Trigonal V5W4 from first principles

The starting structure is a guess, made by putting other elements into another crystal's structure, and relaxing or resizing it with learned potentials.

Method
Our DFT code relaxed the cell in r2SCAN, with our DFT code's soft PAW datasets, plane waves to 500 eV, Gaussian smearing of 0.1 eV. A copy was also relaxed with the hybrid HSE06 (our DFT code) and PBEsol (our DFT code).

Computing times, on virtual CPUs of a shared AMD EPYC server
Method | k-points | One run
r2SCAN (our DFT code) | 8×8×4 | 34 s on 1 CPU
PBEsol (our DFT code) | 8×8×4 | 21 s on 1 CPU
mBEEF (VASP) | 8×8×4 | not given
r2SCAN+SOC (our DFT code) | 8×8×4 | 67 s on 1 CPU
HSE06 (our DFT code) | 8×8×4 | 41 s on 6 CPUs
HISS (our DFT code) | 8×8×4 | 45 s on 6 CPUs
One run is the wall time to compute the 9-atom cell from scratch, at fixed geometry with those k-points, plus any analysis of its bands, orbitals and charges, which differs between methods.

The resistivity is only the part that phonons cause in a perfect, ordered crystal, by the Boltzmann equation with harmonic phonons and no thermal expansion. In tests, half of 74 compounds measured 1.1 to 2 times r2SCAN's value, or 1.2 to 2.1 times PBEsol's, in part from their defects. A quarter measured more, carbides often several times as much, and a few about a third less than was computed. Spin-orbit coupling is left out, and can matter with W: in tests with Ta, W, Re, Ir and Pt, leaving it out put the resistivity 4 to 36% low. The mean over directions is the inverse of the mean conductivity, and is near a polycrystal's value. HSE06 tends to make a metal's bands too wide and its moments too large, so a GGA is often nearer to measurement.

Structure
The crystal is trigonal (P-3m1). Its primitive cell in extended XYZ format, in Å:
9
Lattice="4.3304 0 0 -2.1652 3.7502 0 0 0 7.9415" pbc="T T T"
V 0 0 0
V 0 2.5 1.774
V 2.165 1.25 6.168
V 0 2.5 4.414
V 2.165 1.25 3.528
W 0 0 2.656
W 0 0 5.285
W 0 2.5 7.053
W 2.165 1.25 0.888

Properties
Property | r2SCAN | HSE06 | PBEsol
Formation energy (eV/atom) | −0.075 | −0.082 | −0.078
Volume per atom (Å³) | 14.33 | 14.20 | 14.07
Resistivity from phonons at 300 K (mean over directions), in μΩ cm | 12.4 | n/a | 10.2
Bulk modulus (GPa) | n/a | n/a | 252

It has no band gap in r2SCAN, and the states at the Fermi level are mainly V d and W d. It has none in HSE06 or HISS either.

Stability
At 0 K, r2SCAN finds no imaginary vibration in a supercell of 288 atoms.